Relaxed structures from a DFT study of a free-standing (001) film of 6 cation layers cut from θ (C2/m) Al2O3; indexed on a 11.8 × 2.9 × 5.6 Å cell, 2×1 cell, with 1 × (O replaced by 2 Cl) on each face per 34 Å² cell

They can include metastable forms, forms that only their symmetry keeps from distorting, and reference structures, such as a clean host or a free molecule. Many lattices were held, and may come from another functional. Learned potentials proposed many of the starting structures, and made any amorphous part.

A film (24 Al, 4 Cl and 34 O atoms), relaxed in r2SCAN+rVV10:
62
Lattice="5.8074 0 0 1.4518 5.8857 0 0 0 34" pbc="T T F"
Cl 1.475 0.278 6.984
Cl 5.454 2.673 8.744
Al 2.905 5.507 8.956
O 2.891 3.798 9.476
O 4.471 5.753 9.825
Al 4.435 0.948 9.924
O 7.182 5.655 9.904
Al 4.297 3.977 10.609
Al 1.547 3.932 10.686
O 4.31 2.147 11.241
O 1.437 2.251 11.309
O 5.765 4.216 11.768
O 2.944 4.21 11.953
Al 2.857 2.314 12.545
Al 5.831 2.296 12.518
O 5.779 0.463 12.82
O 2.904 0.49 12.851
Al 5.785 5.425 13.142
Al 2.897 5.487 13.177
O 1.427 2.686 13.725
O 4.366 2.668 13.665
O 5.796 5.049 14.855
O 2.893 5.068 14.872
Al 1.44 2.262 15.412
Al 4.351 2.272 15.372
O 2.901 1.327 15.671
O 5.794 1.32 15.68
Al 1.438 5.374 16.002
Al 4.349 5.378 16.001
O 1.441 3.554 16.646
O 4.348 3.553 16.635
O 2.897 5.537 17.351
O 5.797 5.538 17.361
Al 2.9 3.717 17.995
Al 5.797 3.712 17.996
O 2.9 1.885 18.317
O 5.793 1.878 18.326
Al 1.446 0.943 18.584
Al 4.342 0.933 18.625
O 1.445 4.023 19.125
O 4.35 4.042 19.141
O 1.46 0.519 20.271
O 4.328 0.537 20.332
Al 1.442 3.602 20.82
Al 4.361 3.666 20.854
O 5.79 2.714 21.145
O 2.915 2.742 21.176
Al 2.863 0.91 21.479
Al 5.837 0.89 21.451
O 1.394 4.88 22.043
O 4.382 4.874 22.23
O 1.451 0.953 22.688
O 4.384 1.058 22.756
Al 2.793 5.157 23.309
Al 5.85 5.114 23.389
Al 4.262 2.257 24.073
O 2.966 3.436 24.092
O 5.677 3.338 24.174
O 1.449 5.294 24.52
Al 1.436 3.586 25.042
Cl 3.242 0.533 25.256
Cl 1.42 2.937 27.016
